Relaxed point defects in ScYK2Se4 (P2/m)

Each is one defect in a periodic cell, named by the atoms that it adds and removes. Nearby atoms may have rearranged, and its site needn't be the most stable one. Unless it was free, the lattice is the bulk crystal's, which may come from another functional.

One Se vacancy (K12Sc6Se23Y6, charge +2), loosely relaxed in r2SCAN:
47
Lattice="7.1027 -8.2003 0.0008 2.3662 8.2003 -7.5869 4.7365 8.2003 7.5877" pbc="T T T"
Se 7.239 4.131 -6.052
Se 3.426 6.187 -6.083
K 8.276 -2.093 -3.78
K 8.338 2.038 -3.823
K 4.714 4.125 -3.817
K 8.289 6.188 -3.77
K 4.806 8.096 -3.698
Se 5.9 -1.926 -1.57
Se 9.404 -0.019 -1.55
Se 6.081 2.058 -1.587
Se 9.408 4.082 -1.556
Se 5.93 14.247 -1.583
Se 5.992 6.118 -1.481
Se 9.414 8.203 -1.511
Se 5.992 10.227 -1.517
Se 2.227 0.073 -1.419
Se 2.232 4.046 -1.416
Sc 6.94 -3.805 -0.183
Sc 14.045 7.924 -0.174
Y 3.802 2.063 -0.146
Y 3.482 -2.016 0.041
Sc 7.166 0.045 0.022
Y 10.672 2.031 0.007
Sc 7.155 4.132 0.008
Y 3.562 6.145 0.025
Y 10.612 6.12 0.017
Sc 7.103 8.189 0.006
Y 10.669 10.253 0.012
Sc 7.101 12.209 0.015
Se 8.175 -2.066 1.485
Se 4.78 0.057 1.538
Se 8.226 2.046 1.498
Se 4.792 4.061 1.544
Se 11.914 4.083 1.536
Se 8.215 6.131 1.516
Se 11.976 8.183 1.529
Se 8.222 10.25 1.512
Se 4.816 8.185 1.554
K 9.431 8.218 3.729
K 9.467 0.026 3.793
K 5.955 2.059 3.816
K 2.381 4.098 3.797
K 9.469 4.063 3.797
K 5.951 6.152 3.8
K 5.907 10.248 3.802
Se 7.039 4.112 6.08
Se 10.822 2.059 6.233

One Y vacancy (K12Sc6Se24Y5, charge -3), relaxed in r2SCAN:
47
Lattice="7.1027 -8.2003 0.0008 2.3662 8.2003 -7.5869 4.7365 8.2003 7.5877" pbc="T T T"
Se 7.115 4.105 -6.062
Se 3.459 6.136 -6.071
K 4.766 8.239 -3.894
K 8.251 -1.981 -3.788
K 8.284 2.049 -3.798
K 8.316 6.076 -3.809
K 4.688 0.088 -3.684
K 4.7 4.058 -3.702
Se 2.209 -0.055 -1.566
Se 2.203 4.171 -1.603
Se 9.392 8.199 -1.559
Se 5.952 -2.023 -1.514
Se 9.451 -0.01 -1.531
Se 6.076 2.056 -1.5
Se 9.447 4.096 -1.54
Se 13.058 6.106 -1.518
Se 6.009 6.159 -1.529
Se 6.004 10.239 -1.511
Sc 7.192 -4.156 -0.008
Y 3.557 -1.919 0.013
Sc 0.089 0.072 -0.018
Sc 7.006 0.053 0
Y 10.658 2.025 -0.018
Sc 7.008 4.029 0.009
Y 3.548 6.015 -0.021
Y 10.654 6.148 -0.004
Sc 7.1 8.173 0.008
Y 10.651 10.271 0.01
Sc 7.099 12.324 -0.017
Se 8.128 -6.16 1.491
Se 8.254 -2.083 1.502
Se 8.269 2.051 1.536
Se 8.249 6.189 1.509
Se 4.817 8.201 1.528
Se 11.858 8.199 1.533
Se 8.199 10.256 1.501
Se 4.894 -0.07 1.597
Se 4.89 4.149 1.56
Se 11.911 4.097 1.552
K 5.9 2.045 3.73
K 2.412 4.007 3.675
K 9.477 -0.047 3.777
K 9.462 4.142 3.803
K 5.919 6.149 3.789
K 5.936 10.251 3.848
Se 10.67 2.044 6.039
Se 7.017 4.095 6.053

One Y vacancy (K12Sc6Se24Y5, charge -2, atomic moments summing to 0.6 μB), relaxed in r2SCAN:
47
Lattice="7.1027 -8.2003 0.0008 2.3662 8.2003 -7.5869 4.7365 8.2003 7.5877" pbc="T T T"
Se 7.118 4.119 -6.052
Se 3.46 6.137 -6.073
K 4.762 8.236 -3.89
K 8.255 -2 -3.795
K 8.285 2.048 -3.797
K 8.313 6.096 -3.8
K 4.689 0.085 -3.69
K 4.705 4.061 -3.706
Se 2.192 -0.043 -1.555
Se 2.213 4.145 -1.563
Se 9.453 4.093 -1.554
Se 9.394 8.199 -1.553
Se 5.967 -2.029 -1.513
Se 9.452 -0.023 -1.542
Se 6.07 2.057 -1.489
Se 6.006 6.159 -1.523
Se 6.005 10.241 -1.513
Se 5.965 14.32 -1.516
Sc 7.157 -4.162 0.022
Y 3.542 -1.946 -0.006
Sc 0.041 0.055 0.002
Sc 7.045 0.059 -0.031
Y 10.664 2.024 -0.016
Sc 7.059 4.041 -0.011
Y 3.557 6.042 -0.003
Y 10.652 6.148 -0.004
Sc 7.103 8.182 -0.001
Y 10.64 10.273 0.009
Sc 7.1 12.314 -0.007
Se 8.131 -6.161 1.48
Se 8.235 -2.075 1.504
Se 8.271 2.049 1.525
Se 4.908 4.139 1.545
Se 11.912 4.097 1.545
Se 8.237 6.176 1.507
Se 4.825 8.199 1.528
Se 11.852 8.203 1.546
Se 8.196 10.255 1.505
Se 4.887 -0.049 1.553
K 5.915 2.041 3.738
K 2.41 4.011 3.68
K 9.475 -0.038 3.778
K 9.463 4.133 3.801
K 5.918 6.149 3.789
K 5.922 10.255 3.84
Se 7.011 4.098 6.049
Se 10.668 2.046 6.055

One Sc vacancy (K12Sc5Se24Y6, charge -3), relaxed in r2SCAN:
47
Lattice="7.1027 -8.2003 0.0008 2.3662 8.2003 -7.5869 4.7365 8.2003 7.5877" pbc="T T T"
Se 7.198 4.114 -6.042
Se 3.578 5.91 -5.98
K 8.3 -2.031 -3.858
K 8.315 2.003 -3.868
K 4.655 8.17 -3.913
K 4.781 3.963 -3.788
K 8.302 6.135 -3.802
Se 2.469 0.004 -1.634
Se 2.33 4.131 -1.577
Se 9.407 8.19 -1.568
Se 5.916 14.162 -1.565
Se 6.026 -2.001 -1.465
Se 9.41 0.001 -1.549
Se 6.025 2.056 -1.472
Se 9.38 4.085 -1.537
Se 5.972 6.137 -1.539
Se 5.961 10.172 -1.531
Sc 7.095 -4.169 -0.013
Y 3.471 -2.02 -0.014
Sc 7.101 -0.009 0.01
Y 3.468 2.014 -0.016
Y 10.661 2.057 -0.009
Sc 7.107 4.1 -0.004
Y 3.552 6.142 0.001
Y 10.745 6.183 0.007
Sc 7.111 8.208 -0.019
Y 10.742 10.221 0.005
Sc 7.117 12.369 0.004
Se 8.252 -1.973 1.523
Se 8.24 2.061 1.53
Se 4.832 4.114 1.529
Se 8.188 6.143 1.464
Se 4.803 8.198 1.542
Se 8.187 10.2 1.456
Se 8.297 -5.963 1.555
Se 4.806 0.009 1.561
Se 11.883 4.068 1.57
Se 11.743 8.194 1.625
K 5.911 2.065 3.795
K 2.372 4.1 3.789
K 9.432 4.237 3.779
K 9.474 8.2 3.79
K 5.913 10.23 3.85
K 9.559 0.029 3.904
K 5.898 6.197 3.859
Se 10.635 2.288 5.971
Se 7.014 4.086 6.034

One Sc vacancy (K12Sc5Se24Y6, charge -2, atomic moments summing to 0.6 μB), relaxed in r2SCAN:
47
Lattice="7.1027 -8.2003 0.0008 2.3662 8.2003 -7.5869 4.7365 8.2003 7.5877" pbc="T T T"
Se 7.185 4.118 -6.044
Se 3.552 5.917 -6.023
K 8.291 -2.035 -3.853
K 8.312 2.002 -3.866
K 4.662 8.166 -3.906
K 4.781 3.983 -3.78
K 8.301 6.141 -3.802
Se 2.456 0.009 -1.622
Se 9.406 -0.002 -1.55
Se 2.329 4.133 -1.571
Se 9.401 8.192 -1.559
Se 6.023 -2.012 -1.48
Se 6.038 2.053 -1.488
Se 9.385 4.088 -1.54
Se 5.979 6.139 -1.532
Se 5.954 10.173 -1.536
Se 5.914 14.162 -1.546
Sc 7.109 -4.121 0.007
Y 3.494 -2.01 -0.037
Sc 7.109 -0.009 0.014
Y 3.511 2.022 -0.036
Y 10.654 2.049 -0.004
Sc 7.107 4.1 -0.004
Y 3.558 6.15 -0.004
Y 10.702 6.176 0.028
Sc 7.104 8.208 -0.023
Y 10.719 10.21 0.029
Sc 7.103 12.319 -0.015
Se 8.299 -5.963 1.538
Se 8.259 -1.974 1.528
Se 8.233 2.06 1.524
Se 4.828 4.111 1.531
Se 8.176 6.147 1.48
Se 4.808 8.201 1.542
Se 8.189 10.211 1.471
Se 4.812 0.008 1.551
Se 11.884 4.066 1.563
Se 11.755 8.189 1.615
K 5.911 2.059 3.794
K 2.373 4.1 3.789
K 9.432 4.217 3.77
K 9.474 8.2 3.79
K 5.922 10.234 3.845
K 9.552 0.033 3.897
K 5.901 6.197 3.858
Se 10.661 2.282 6.014
Se 7.028 4.081 6.036

One interstitial Se atom (K12Sc6Se25Y6, charge -2), loosely relaxed in r2SCAN:
49
Lattice="7.1027 -8.2003 0.0008 2.3662 8.2003 -7.5869 4.7365 8.2003 7.5877" pbc="T T T"
Se 10.363 1.523 -6.074
Se 7.186 4.125 -6.086
Se 3.504 6.046 -6.139
K 8.294 -1.984 -3.863
K 4.735 0.032 -3.804
K 8.248 2.085 -3.821
K 4.731 4.151 -3.832
K 8.297 6.136 -3.825
K 4.763 8.105 -3.784
K 4.893 12.066 -3.208
Se 2.268 4.149 -1.73
Se 5.962 -2.012 -1.59
Se 2.301 0.015 -1.606
Se 9.423 0.037 -1.618
Se 5.874 2.185 -1.603
Se 9.443 4.087 -1.565
Se 9.427 8.167 -1.558
Se 5.978 6.171 -1.5
Se 6.001 14.275 -1.518
Se 6.091 10.093 -1.4
Sc 7.016 0.171 -0.212
Y 3.567 -2.005 -0.058
Sc 7.143 4.101 -0.096
Y 10.656 1.99 0.015
Y 10.67 6.137 0.001
Sc 7.13 8.098 0.033
Y 10.694 10.241 -0.033
Sc 7.169 12.246 0.035
Sc 7.202 -4.037 0.077
Y 3.407 2.185 0.128
Y 3.431 6.088 0.118
Se 7.959 -1.449 1.415
Se 8.267 2.126 1.44
Se 4.705 0.064 1.487
Se 5.186 4.107 1.51
Se 11.934 4.074 1.523
Se 8.29 6.165 1.513
Se 11.846 8.175 1.503
Se 8.27 10.222 1.511
Se 2.166 4.17 1.62
Se 4.815 8.164 1.573
K 5.975 1.971 3.739
K 9.498 -0.005 3.795
K 9.492 4.1 3.77
K 5.957 6.143 3.784
K 5.931 10.245 3.765
Se 10.718 2.052 6.032
Se 7.038 4.07 6.008
Sc 4.717 8.126 7.441

One interstitial Se atom (K12Sc6Se25Y6, charge -1, atomic moments summing to 0.7 μB), relaxed in r2SCAN:
49
Lattice="7.1027 -8.2003 0.0008 2.3662 8.2003 -7.5869 4.7365 8.2003 7.5877" pbc="T T T"
Se 7.176 4.12 -6.18
Se 3.527 6.015 -6.117
Se 3.534 9.618 -5.915
K 8.321 -1.973 -3.878
K 8.328 2.12 -3.858
K 8.37 6.075 -3.874
K 4.738 0.06 -3.82
K 4.77 4.113 -3.834
K 4.871 8.005 -3.673
K 5.061 12.128 -3.397
Se 2.265 4.13 -1.733
Se 5.958 -1.955 -1.629
Se 2.286 0.028 -1.593
Se 9.419 0.018 -1.603
Se 5.902 2.167 -1.557
Se 9.464 4.082 -1.564
Se 9.419 8.147 -1.564
Se 5.973 6.117 -1.451
Se 6.03 14.302 -1.482
Se 6.075 10.111 -1.423
Sc 6.939 -4.039 -0.325
Y 3.54 -2.003 -0.066
Sc 7.054 0.208 -0.126
Y 10.672 1.998 -0.004
Sc 7.118 4.101 -0.032
Y 10.672 6.125 -0.005
Sc 7.114 8.092 0.029
Y 10.642 10.224 -0.044
Sc 7.151 12.239 0.023
Sc 7.13 16.289 -0.007
Y 3.385 2.154 0.096
Y 3.38 6.081 0.116
Se 4.779 0.034 1.456
Se 8.26 2.178 1.465
Se 4.942 4.09 1.548
Se 11.938 4.076 1.528
Se 8.276 6.152 1.521
Se 4.828 8.157 1.545
Se 11.885 8.198 1.507
Se 8.266 10.218 1.503
Se 8.566 -3.954 1.604
Se 8.217 -1.268 1.592
K 5.984 1.943 3.74
K 9.483 4.114 3.744
K 5.939 10.231 3.729
K 5.962 6.149 3.776
K 9.615 0.079 3.922
Se 10.74 2.026 6.049
Se 7.032 4.071 5.989

One interstitial K atom (K13Sc6Se24Y6, charge +1), relaxed in r2SCAN:
49
Lattice="7.1027 -8.2003 0.0008 2.3662 8.2003 -7.5869 4.7365 8.2003 7.5877" pbc="T T T"
Sc 2.391 8.181 -7.569
Se 3.505 6.123 -6.075
Se 7.201 4.105 -6.048
K 8.289 -2.059 -3.82
K 4.783 0.027 -3.8
K 8.221 2.043 -3.821
K 4.737 4.083 -3.821
K 8.309 6.163 -3.821
K 4.753 8.119 -3.836
K 11.597 3.597 -3.7
Se 9.39 0.046 -1.604
Se 2.278 4.08 -1.59
Se 9.386 4.106 -1.554
Se 6.011 6.156 -1.552
Se 5.978 -2.035 -1.529
Se 2.311 0 -1.532
Se 5.97 2.072 -1.526
Se 9.395 8.193 -1.532
Se 6.005 10.211 -1.469
Se 6.044 14.31 -1.389
Y 3.543 6.162 -0.19
Sc 7.074 0.031 -0.054
Sc 7.1 4.121 -0.051
Sc 7.087 -4.098 -0.037
Y 3.565 -2.059 0.01
Y 3.542 2.049 -0.023
Y 10.641 2.054 0.004
Y 10.674 6.136 -0.002
Sc 7.127 8.19 -0.007
Y 10.672 10.24 0.035
Sc 7.141 12.252 0.048
Se 8.18 -2.028 1.412
Se 8.169 2.115 1.443
Se 8.197 -6.183 1.46
Se 4.823 0.02 1.524
Se 4.801 4.117 1.493
Se 11.92 4.07 1.543
Se 8.251 6.146 1.458
Se 4.806 8.192 1.509
Se 11.927 8.181 1.536
Se 8.229 10.21 1.523
K 3.42 6.157 3.268
K 5.858 2.083 3.786
K 9.545 4.154 3.781
K 5.924 10.217 3.786
K 9.199 0.507 3.86
K 6.326 6.128 3.856
Se 10.741 2.053 6.098
Se 7.062 4.052 6.063

One interstitial Y atom (K12Sc6Se24Y7, charge +3), loosely relaxed in r2SCAN:
49
Lattice="7.1027 -8.2003 0.0008 2.3662 8.2003 -7.5869 4.7365 8.2003 7.5877" pbc="T T T"
Se 3.481 6.167 -6.056
Se 7.187 4.128 -5.96
Y 9.485 4.119 -4.594
K 8.248 -2.151 -3.843
K 4.696 4.118 -3.768
K 7.979 1.483 -3.665
K 4.642 8.209 -3.734
K 7.942 6.692 -3.643
Se 9.447 4.051 -1.828
Se 5.953 -1.992 -1.512
Se 9.364 -0.098 -1.453
Se 2.247 0.067 -1.489
Se 5.92 2.076 -1.501
Se 2.287 4.126 -1.528
Se 5.942 6.129 -1.45
Se 9.434 8.225 -1.505
Se 6.078 10.154 -1.473
Se 6.057 14.362 -1.5
Sc 7.061 -4.063 -0.33
Y 10.684 6.116 -0.078
Y 3.49 -1.965 -0.014
Sc 7.039 0.126 -0.013
Y 10.719 1.973 -0.035
Y 3.551 2.095 -0.006
Sc 7.062 4.107 -0.008
Sc 14.15 8.105 -0.013
Y 10.624 10.223 0.004
Sc 7.139 12.261 0.049
Y 3.598 6.145 0.052
Sc 7.128 8.175 0.058
Se 8.253 2.076 1.416
Se 8.266 6.073 1.424
Se 4.768 0.087 1.506
Se 4.881 4.099 1.524
Se 11.889 4.063 1.458
Se 11.873 8.123 1.472
Se 8.242 10.247 1.546
Se 8.187 -6.094 1.595
Se 8.185 -2.061 1.603
Se 4.822 8.188 1.571
K 9.477 4.086 3.749
K 9.505 0.025 3.816
K 6.074 2.089 3.788
K 6.045 6.208 3.792
K 9.36 8.148 3.761
K 5.897 10.271 3.776
K 3.058 4.044 3.986
Se 10.714 2.052 6.101
Se 7.061 4.122 6.093

One interstitial Y atom (K12Sc6Se24Y7, charge +2, atomic moments summing to 0.8 μB), relaxed in r2SCAN:
49
Lattice="7.1027 -8.2003 0.0008 2.3662 8.2003 -7.5869 4.7365 8.2003 7.5877" pbc="T T T"
Se 3.471 6.16 -6.061
Se 7.126 4.131 -5.943
Y 9.496 4.118 -4.697
K 8.241 -2.157 -3.819
K 4.687 4.115 -3.758
K 7.98 1.5 -3.67
K 4.655 8.182 -3.736
K 7.958 6.668 -3.645
Se 9.441 4.056 -1.869
Se 5.94 -1.95 -1.519
Se 9.372 -0.089 -1.47
Se 2.251 0.056 -1.507
Se 5.928 2.075 -1.496
Se 2.311 4.126 -1.539
Se 9.425 8.227 -1.511
Se 6.079 10.155 -1.475
Se 6.062 14.364 -1.499
Se 5.952 6.133 -1.447
Sc 7.054 -4.068 -0.221
Y 10.706 1.988 -0.052
Y 10.677 6.11 -0.096
Y 3.508 -1.971 -0.011
Sc 7.033 0.093 -0.011
Y 3.533 2.095 -0.008
Sc 7.069 4.098 -0.017
Y 3.579 6.134 0.045
Sc 14.156 8.134 -0.015
Y 10.643 10.227 0.007
Sc 7.148 12.273 0.049
Sc 7.127 8.177 0.06
Se 8.257 2.086 1.419
Se 8.268 6.074 1.43
Se 4.774 0.082 1.522
Se 4.882 4.098 1.532
Se 11.892 4.067 1.456
Se 11.87 8.112 1.48
Se 8.231 10.244 1.541
Se 8.209 -6.164 1.613
Se 8.209 -1.993 1.624
Se 4.819 8.201 1.56
K 9.515 0.037 3.82
K 6.07 2.086 3.784
K 9.506 4.092 3.783
K 6.035 6.205 3.784
K 9.363 8.161 3.761
K 5.892 10.282 3.794
K 3.035 4.046 3.991
Se 10.699 2.014 6.094
Se 7.055 4.119 6.083

One interstitial Sc atom (K12Sc7Se24Y6, charge +3), loosely relaxed in r2SCAN:
49
Lattice="7.1027 -8.2003 0.0008 2.3662 8.2003 -7.5869 4.7365 8.2003 7.5877" pbc="T T T"
Se 3.481 6.163 -6.024
Se 7.251 4.12 -5.896
Sc 9.48 4.11 -4.664
K 8.235 -2.154 -3.825
K 7.997 1.519 -3.661
K 4.703 4.118 -3.747
K 4.639 8.226 -3.716
K 7.978 6.638 -3.628
Se 9.481 4.061 -2.002
Se 5.955 -2.002 -1.472
Se 2.247 0.068 -1.453
Se 5.908 2.069 -1.489
Se 2.284 4.123 -1.502
Se 9.43 8.24 -1.497
Se 6.086 10.169 -1.466
Se 6.074 14.364 -1.491
Se 9.34 -0.11 -1.431
Se 5.934 6.14 -1.443
Sc 7.066 -4.072 -0.282
Y 10.717 1.972 -0.058
Y 10.685 6.122 -0.105
Y 3.497 -1.961 0.03
Sc 7.021 0.132 0.002
Y 3.542 2.095 0.034
Sc 7.032 4.11 -0.006
Sc 14.145 8.097 0.015
Y 10.632 10.215 0.036
Y 3.592 6.146 0.071
Sc 7.127 8.183 0.063
Sc 7.145 12.26 0.06
Se 8.259 2.09 1.405
Se 11.874 4.064 1.443
Se 8.272 6.063 1.408
Se 4.774 0.087 1.55
Se 4.881 4.107 1.548
Se 11.868 8.107 1.491
Se 4.813 8.201 1.575
Se 8.243 10.247 1.569
Se 8.161 -6.025 1.662
Se 8.169 -2.141 1.673
K 9.498 0.02 3.827
K 6.076 2.1 3.807
K 9.482 4.084 3.761
K 6.052 6.21 3.804
K 9.366 8.137 3.78
K 5.894 10.272 3.792
K 3.001 4.057 3.983
Se 10.721 2.047 6.132
Se 7.085 4.125 6.127

One interstitial Sc atom (K12Sc7Se24Y6, charge +2, atomic moments summing to 0.8 μB), loosely relaxed in r2SCAN:
49
Lattice="7.1027 -8.2003 0.0008 2.3662 8.2003 -7.5869 4.7365 8.2003 7.5877" pbc="T T T"
Se 3.474 6.164 -6.031
Se 7.159 4.122 -5.898
Sc 9.489 4.113 -4.768
K 8.237 -2.162 -3.804
K 8 1.551 -3.672
K 4.69 4.114 -3.733
K 4.651 8.201 -3.715
K 7.994 6.61 -3.637
Se 9.479 4.062 -1.997
Se 5.946 -1.982 -1.48
Se 9.352 -0.092 -1.456
Se 2.261 0.051 -1.463
Se 5.913 2.064 -1.471
Se 2.297 4.12 -1.512
Se 9.429 8.241 -1.497
Se 6.08 10.173 -1.466
Se 6.068 14.364 -1.485
Se 5.935 6.14 -1.434
Sc 7.066 -4.077 -0.123
Y 10.696 1.986 -0.072
Y 10.671 6.109 -0.117
Y 3.518 -1.978 0.03
Sc 7.027 0.087 0.005
Y 3.516 2.101 0.024
Sc 7.051 4.104 -0.016
Sc 14.153 8.133 0.01
Y 10.653 10.23 0.034
Y 3.557 6.14 0.06
Sc 7.126 8.184 0.064
Sc 7.155 12.272 0.062
Se 8.255 2.094 1.41
Se 11.878 4.064 1.44
Se 8.272 6.067 1.418
Se 4.774 0.093 1.549
Se 4.884 4.109 1.54
Se 11.863 8.097 1.491
Se 4.811 8.206 1.56
Se 8.238 10.242 1.562
Se 8.212 -6.118 1.67
Se 8.214 -2.05 1.683
K 9.509 0.033 3.832
K 6.074 2.095 3.803
K 9.506 4.088 3.79
K 6.044 6.212 3.8
K 9.369 8.144 3.784
K 5.892 10.278 3.808
K 2.966 4.059 3.971
Se 10.709 2.028 6.124
Se 7.075 4.124 6.114

Se in place of one K atom (K11Sc6Se25Y6, charge +1), relaxed in r2SCAN:
48
Lattice="7.1027 -8.2003 0.0008 2.3662 8.2003 -7.5869 4.7365 8.2003 7.5877" pbc="T T T"
Se 7.199 4.087 -6.09
Se 3.503 6.179 -6.113
K 4.798 4.117 -3.877
K 8.306 -1.985 -3.815
K 4.78 0.03 -3.825
K 11.735 4.048 -3.786
K 8.304 6.046 -3.811
K 4.723 8.25 -3.825
Se 7.779 1.244 -3.018
Se 2.305 -0.019 -1.6
Se 9.381 0.186 -1.562
Se 2.328 4.081 -1.585
Se 9.388 8.214 -1.58
Se 6.039 -2.003 -1.481
Se 6.164 2.154 -1.513
Se 9.43 4.16 -1.479
Se 5.997 6.189 -1.527
Se 5.985 10.295 -1.511
Se 5.995 14.361 -1.542
Sc 7.057 -4.129 -0.019
Y 3.558 -2.079 -0.027
Y 3.366 1.98 0.02
Y 3.629 6.01 0.006
Y 10.697 6.232 -0.012
Sc 7.114 8.27 -0.045
Y 10.672 10.269 -0.041
Sc 7.139 12.339 -0.024
Sc 7.079 -0.087 0.146
Y 10.722 2.209 0.082
Sc 7.266 4.264 0.051
Se 4.856 3.999 1.425
Se 4.755 8.186 1.443
Se 8.167 -6.159 1.505
Se 8.271 -2.057 1.478
Se 4.799 0.006 1.526
Se 8.232 2.074 1.496
Se 8.246 6.244 1.528
Se 11.95 8.255 1.479
Se 8.227 10.276 1.467
Se 11.965 4.187 1.574
K 5.884 6.133 3.739
K 5.925 10.232 3.741
K 9.473 0.018 3.777
K 5.925 2.048 3.786
K 9.496 4.147 3.798
Se 10.738 2.072 6.027
Se 7.035 4.117 6.002
Sc 11.814 -0.007 7.542

Se in place of one K atom (K11Sc6Se25Y6, charge +3), relaxed in r2SCAN:
48
Lattice="7.1027 -8.2003 0.0008 2.3662 8.2003 -7.5869 4.7365 8.2003 7.5877" pbc="T T T"
Se 7.166 4.14 -6.033
Se 3.704 6.573 -5.397
K 8.235 2.11 -3.858
K 8.091 -2.125 -3.791
K 4.745 3.931 -3.779
K 8.441 6.14 -3.846
Se 4.587 7.895 -3.552
Se 9.807 -0.012 -2.062
Se 5.825 6.471 -2.027
Se 2.273 4.105 -1.581
Se 9.384 4.063 -1.551
Se 9.434 8.223 -1.567
Se 6.009 10.227 -1.618
Se 6.036 1.93 -1.45
Se 5.91 -1.985 -1.439
Se 2.231 -0.008 -1.435
Se 6.117 14.375 -1.308
Y 10.757 2.063 -0.051
Y 3.573 6.102 -0.066
Sc 6.987 12.101 -0.145
Sc 7.081 -4.052 0.006
Y 3.487 2.086 -0.003
Y 10.663 6.171 -0.014
Sc 7.179 8.28 -0.035
Y 10.648 10.283 0.022
Sc 7.049 -7.97 0.056
Y 3.526 -2.009 0.104
Sc 7.277 3.774 0.097
Sc 6.802 -0.063 0.181
Se 8.114 6.097 1.315
Se 8.28 -1.969 1.39
Se 4.91 4.139 1.398
Se 4.837 8.158 1.406
Se 8.208 -6.033 1.532
Se 8.332 1.848 1.465
Se 11.93 4.062 1.507
Se 8.168 10.251 1.48
Se 11.87 8.216 1.567
Se 4.709 0.064 1.696
K 9.592 -0.069 3.85
K 5.99 2.111 3.792
K 2.426 4.1 3.756
K 9.42 4.106 3.792
K 5.924 6.173 3.79
K 9.38 8.166 3.782
K 5.887 10.196 3.792
Se 10.702 2.111 6.092
Se 6.98 4.185 6.171

Se in place of one K atom (K11Sc6Se25Y6, charge -1), loosely relaxed in r2SCAN:
48
Lattice="7.1027 -8.2003 0.0008 2.3662 8.2003 -7.5869 4.7365 8.2003 7.5877" pbc="T T T"
Se 3.07 6.227 -6.466
Se 7.198 4.073 -6.037
Se 4.554 6.785 -4.711
K 8.427 -1.954 -3.767
K 8.439 2.005 -3.779
K 8.107 6.217 -3.789
K 4.703 12.173 -3.792
K 4.773 0.018 -3.749
K 4.801 3.909 -3.678
Se 9.405 0.027 -1.459
Se 2.324 0.061 -1.521
Se 6.056 2.069 -1.477
Se 2.302 4.141 -1.537
Se 9.399 4.133 -1.513
Se 9.378 8.203 -1.516
Se 5.928 10.154 -1.499
Se 5.981 14.338 -1.49
Se 5.938 -2.003 -1.449
Se 6.006 6.123 -1.391
Sc 7.048 -7.939 -0.129
Sc 7.015 12.08 -0.097
Sc 7.092 -4.006 -0.003
Sc 7.131 0.006 0.016
Y 3.589 2.091 0.02
Y 10.611 2.055 0.049
Y 3.55 6.176 0.02
Y 10.667 6.173 0.021
Sc 7.073 8.144 0.027
Y 10.616 10.297 -0.001
Sc 7.116 4.113 0.059
Y 3.466 -1.95 0.284
Se 8.191 -6.088 1.405
Se 4.958 0.141 1.509
Se 11.888 8.282 1.525
Se 8.191 10.259 1.52
Se 8.215 -2.064 1.558
Se 8.235 2.098 1.586
Se 4.809 4.134 1.591
Se 11.896 4.104 1.567
Se 8.243 6.185 1.561
Se 4.8 8.211 1.598
K 9.421 -0.024 3.804
K 5.864 2.057 3.84
K 9.443 4.187 3.822
K 5.929 6.177 3.847
K 5.914 10.291 3.809
Se 10.647 2.145 5.991
Se 7.009 4.139 6.102

Se in place of one K atom (K11Sc6Se25Y6, charge -3), relaxed in r2SCAN:
48
Lattice="7.1027 -8.2003 0.0008 2.3662 8.2003 -7.5869 4.7365 8.2003 7.5877" pbc="T T T"
Se 3.428 6.154 -6.318
Se 7.183 4.117 -6.093
K 8.429 -1.885 -3.801
K 4.851 0.096 -3.76
K 8.444 2.043 -3.828
K 4.79 4.176 -3.818
K 8.067 6.263 -3.828
K 4.711 12.129 -3.831
Se 4.28 7.134 -3.177
Se 2.321 0.023 -1.643
Se 2.235 4.072 -1.628
Se 13.047 6.135 -1.594
Se 9.438 8.233 -1.55
Se 5.971 -2.025 -1.524
Se 5.993 2.131 -1.481
Se 9.447 4.122 -1.512
Se 9.087 0.267 -1.35
Se 6.002 10.253 -1.405
Se 6.427 6.07 -1.197
Y 3.691 6.339 -0.568
Y 10.683 10.28 -0.052
Sc 7.105 12.317 -0.056
Sc 7.146 -4.071 -0.038
Y 3.525 -2.017 -0.031
Y 3.55 2.111 -0.041
Y 10.635 2.077 0.044
Y 10.659 6.17 0.008
Sc 7.028 -0.018 0.125
Sc 7.162 8.207 0.084
Sc 7.138 4.054 0.169
Se 8.194 -6.137 1.378
Se 8.244 -2.083 1.451
Se 4.696 0.056 1.501
Se 4.743 4.175 1.472
Se 4.802 8.186 1.486
Se 11.953 8.251 1.485
Se 8.295 10.306 1.525
Se 11.945 4.161 1.564
Se 8.238 2.067 1.705
Se 8.379 6.21 1.696
K 9.461 -0.08 3.743
K 5.902 6.143 3.73
K 5.919 10.247 3.721
K 5.742 2.014 3.785
K 9.536 4.124 3.828
Se 10.714 2.042 5.997
Se 7.047 4.093 5.971
Sc 4.766 8.197 7.499

Se in place of one K atom (K11Sc6Se25Y6, charge -2, atomic moments summing to 0.7 μB), relaxed in r2SCAN:
48
Lattice="7.1027 -8.2003 0.0008 2.3662 8.2003 -7.5869 4.7365 8.2003 7.5877" pbc="T T T"
Se 3.453 6.166 -6.263
Se 7.18 4.125 -6.094
K 8.173 6.242 -3.85
K 8.486 -1.907 -3.798
K 4.817 0.058 -3.783
K 8.374 2.077 -3.832
K 4.772 4.164 -3.836
K 4.714 12.149 -3.828
Se 4.49 7.144 -2.95
Se 2.303 0.019 -1.632
Se 2.254 4.082 -1.61
Se 13.052 6.149 -1.574
Se 9.426 8.238 -1.555
Se 5.986 -2.033 -1.54
Se 5.973 2.117 -1.5
Se 9.428 4.125 -1.531
Se 9.108 0.218 -1.413
Se 6.012 10.286 -1.412
Se 6.377 6.081 -1.28
Y 3.645 6.298 -0.396
Sc 7.137 -4.083 -0.042
Y 3.538 -2.019 -0.047
Y 3.538 2.088 -0.034
Y 10.64 2.09 0.012
Y 10.649 6.171 0.001
Y 10.682 10.28 -0.047
Sc 7.103 12.34 -0.045
Sc 7.026 -0.024 0.089
Sc 7.117 4.014 0.123
Sc 7.158 8.264 0.063
Se 8.189 -6.141 1.404
Se 8.257 -2.071 1.445
Se 4.714 0.034 1.499
Se 4.749 4.165 1.476
Se 4.805 8.207 1.484
Se 11.939 8.237 1.498
Se 8.28 10.305 1.52
Se 8.227 2.049 1.644
Se 11.929 4.165 1.561
Se 8.304 6.195 1.61
K 5.897 6.147 3.734
K 5.916 10.265 3.734
K 9.467 -0.054 3.752
K 5.756 2.014 3.778
K 9.508 4.131 3.802
Se 10.712 2.052 6.007
Se 7.038 4.102 5.981
Sc 4.754 8.21 7.516
